Relaxed crystal structures

MgSbS2Br (C2/m), relaxed in r2SCAN+rVV10:
{"group": "C2/m", "cell": {"a": 12.603, "b": 3.834, "c": 9.597, "beta": 91.31}, "sites": [["Mg", "2a", 0, 0, 0], ["Mg", "2c", 0, 0, 0.5], ["Sb", "4i", 0.2927, 0, 0.1912], ["S", "4i", 0.0732, 0, 0.7567], ["S", "4i", 0.361, 0, 0.9508], ["Br", "4i", 0.3671, 0, 0.5671]]}

Cs3SbBr6 (R-3), relaxed in r2SCAN+rVV10:
{"group": "R-3", "cell": {"a": 8.873, "c": 18.924}, "sites": [["Cs", "3a", 0, 0, 0], ["Cs", "6c", 0, 0, 0.2578], ["Sb", "3b", 0, 0, 0.5], ["Br", "18f", 0.0435, 0.2789, 0.5847]]}

Cs2SbBrCl4 (I4mm), relaxed in r2SCAN+rVV10:
{"group": "I4mm", "cell": {"a": 7.745, "c": 9.344}, "sites": [["Sb", "2a", 0, 0, 0], ["Br", "2a", 0, 0, 0.2709], ["Cl", "8c", 0.2398, 0.2398, 0.0148], ["Cs", "4b", 0, 0.5, 0.2631]]}

Cs2SbBrCl4 (Cm), relaxed in r2SCAN+rVV10:
{"group": "Cm", "cell": {"a": 9.381, "b": 11.118, "c": 7.206, "beta": 131.59}, "sites": [["Sb", "2a", 0, 0, 0], ["Cl", "2a", 0.2545, 0, 0.0016], ["Br", "2a", 0.2836, 0, 0.5204], ["Cl", "2a", 0.7697, 0, 0.5181], ["Cl", "4b", 0.014, 0.2361, 0], ["Cs", "4b", 0.5133, 0.2543, 0.4995]]}

Rb2SbBrCl4 (I4mm), relaxed in r2SCAN+rVV10:
{"group": "I4mm", "cell": {"a": 7.575, "c": 8.982}, "sites": [["Rb", "4b", 0, 0.5, 0], ["Sb", "2a", 0, 0, 0.2317], ["Br", "2a", 0, 0, 0.5115], ["Cl", "8c", 0.2441, 0.2441, 0.2527]]}

AlSbBr6 (Cm), relaxed in r2SCAN+rVV10:
{"group": "Cm", "cell": {"a": 6.992, "b": 11.592, "c": 6.75, "beta": 95.72}, "sites": [["Sb", "2a", 0.96, 0, 0.055], ["Al", "2a", 0.34, 0, 0.6269], ["Br", "2a", 0.3314, 0, 0.2741], ["Br", "2a", 0.6732, 0, 0.6971], ["Br", "4b", 0.2037, 0.1637, 0.7352], ["Br", "4b", 0.8248, 0.1638, 0.2389]]}

Rb3SbBrCl5 (P1), relaxed in r2SCAN+rVV10:
{"group": "P1", "cell": {"a": 7.255, "b": 8.285, "c": 7.494, "alpha": 64.81, "beta": 64.09, "gamma": 62.35}, "sites": [["Sb", "1a", 0, 0, 0], ["Rb", "1a", 0.5247, 0.5047, 0.495], ["Rb", "1a", 0.2413, 0.2242, 0.2692], ["Rb", "1a", 0.751, 0.7939, 0.7321], ["Cl", "1a", 0.7433, 0.1507, 0.3158], ["Cl", "1a", 0.2529, 0.8543, 0.683], ["Cl", "1a", 0.3311, 0.8435, 0.1494], ["Cl", "1a", 0.6612, 0.1557, 0.8621], ["Cl", "1a", 0.9048, 0.6853, 0.208], ["Br", "1a", 0.1039, 0.3394, 0.7524]]}

Rb3SbBrCl5 (P1), no spin, relaxed in r2SCAN+rVV10:
{"group": "P1", "cell": {"a": 7.936, "b": 7.675, "c": 7.795, "alpha": 62.7, "beta": 60.62, "gamma": 63.31}, "sites": [["Sb", "1a", 0, 0, 0], ["Rb", "1a", 0.5214, 0.4966, 0.5218], ["Rb", "1a", 0.285, 0.2737, 0.2768], ["Rb", "1a", 0.7961, 0.7669, 0.7576], ["Cl", "1a", 0.7361, 0.1251, 0.3381], ["Cl", "1a", 0.2008, 0.8761, 0.6733], ["Br", "1a", 0.3308, 0.7775, 0.1451], ["Cl", "1a", 0.6927, 0.1818, 0.8753], ["Cl", "1a", 0.8944, 0.6602, 0.1826], ["Cl", "1a", 0.1352, 0.3311, 0.7545]]}

Rb3SbBrCl5 (P1), no spin, relaxed in r2SCAN+rVV10:
{"group": "P1", "cell": {"a": 7.49, "b": 7.246, "c": 8.285, "alpha": 62.4, "beta": 64.87, "gamma": 64.32}, "sites": [["Sb", "1a", 0, 0, 0], ["Rb", "1a", 0.4954, 0.5244, 0.5049], ["Rb", "1a", 0.2689, 0.2405, 0.2241], ["Rb", "1a", 0.7305, 0.7516, 0.7946], ["Br", "1a", 0.751, 0.1039, 0.3393], ["Cl", "1a", 0.2104, 0.9044, 0.686], ["Cl", "1a", 0.3149, 0.7468, 0.1515], ["Cl", "1a", 0.6832, 0.2484, 0.8544], ["Cl", "1a", 0.8638, 0.6593, 0.1558], ["Cl", "1a", 0.147, 0.3338, 0.843]]}

Rb2SbBrCl4 (Cm), relaxed in r2SCAN+rVV10:
{"group": "Cm", "cell": {"a": 8.879, "b": 10.861, "c": 7.015, "beta": 130.77}, "sites": [["Sb", "2a", 0, 0, 0], ["Cl", "2a", 0.2679, 0, 0.0029], ["Br", "2a", 0.2946, 0, 0.525], ["Cl", "2a", 0.7727, 0, 0.5125], ["Cl", "4b", 0.0203, 0.2411, 0.0036], ["Rb", "4b", 0.5208, 0.2556, 0.5035]]}

Rb2SbBrCl4 (C2), relaxed in r2SCAN+rVV10:
{"group": "C2", "cell": {"a": 14.161, "b": 5.725, "c": 7.151, "beta": 110.25}, "sites": [["Sb", "2a", 0, 0, 0], ["Br", "2a", 0, 0.4571, 0], ["Cl", "4c", 0.116, 0.0104, 0.3794], ["Cl", "4c", 0.8393, 1.0099, 0.101], ["Rb", "4c", 0.3388, 0.0084, 0.3334]]}

Rb2SbBrCl4 (P1), relaxed in r2SCAN+rVV10:
{"group": "P1", "cell": {"a": 7.004, "b": 7.122, "c": 5.599, "alpha": 91.82, "beta": 87.25, "gamma": 115.04}, "sites": [["Sb", "1a", 0, 0, 0], ["Cl", "1a", 0.1437, 0.8555, 0.2775], ["Br", "1a", 0.1395, 0.3536, 0.2916], ["Cl", "1a", 0.6557, 0.8656, 0.2713], ["Cl", "1a", 0.852, 0.6281, 0.8019], ["Cl", "1a", 0.3873, 0.1472, 0.8013], ["Rb", "1a", 0.3594, 0.6678, 0.7921], ["Rb", "1a", 0.6451, 0.355, 0.2986]]}

Rb2SbBrCl4 (P1), relaxed in r2SCAN+rVV10:
{"group": "P1", "cell": {"a": 6.91, "b": 6.998, "c": 5.719, "alpha": 92.15, "beta": 88.18, "gamma": 113.72}, "sites": [["Sb", "1a", 0, 0, 0], ["Cl", "1a", 0.1465, 0.8455, 0.2655], ["Cl", "1a", 0.1486, 0.3425, 0.2656], ["Cl", "1a", 0.6595, 0.8655, 0.2582], ["Cl", "1a", 0.859, 0.6299, 0.7882], ["Br", "1a", 0.406, 0.1437, 0.7839], ["Rb", "1a", 0.3508, 0.6355, 0.778], ["Rb", "1a", 0.6739, 0.3709, 0.2844]]}

Rb2SbBrCl4 (Cm), relaxed in r2SCAN+rVV10:
{"group": "Cm", "cell": {"a": 11.885, "b": 7.504, "c": 5.699, "beta": 86.16}, "sites": [["Sb", "2a", 0, 0, 0], ["Br", "2a", 0.1507, 0, 0.2891], ["Cl", "4b", 0.897, 0.2417, 0.2668], ["Cl", "4b", 0.1187, 0.2671, 0.802], ["Rb", "2a", 0.3548, 0, 0.7867], ["Rb", "2a", 0.6492, 0, 0.2961]]}
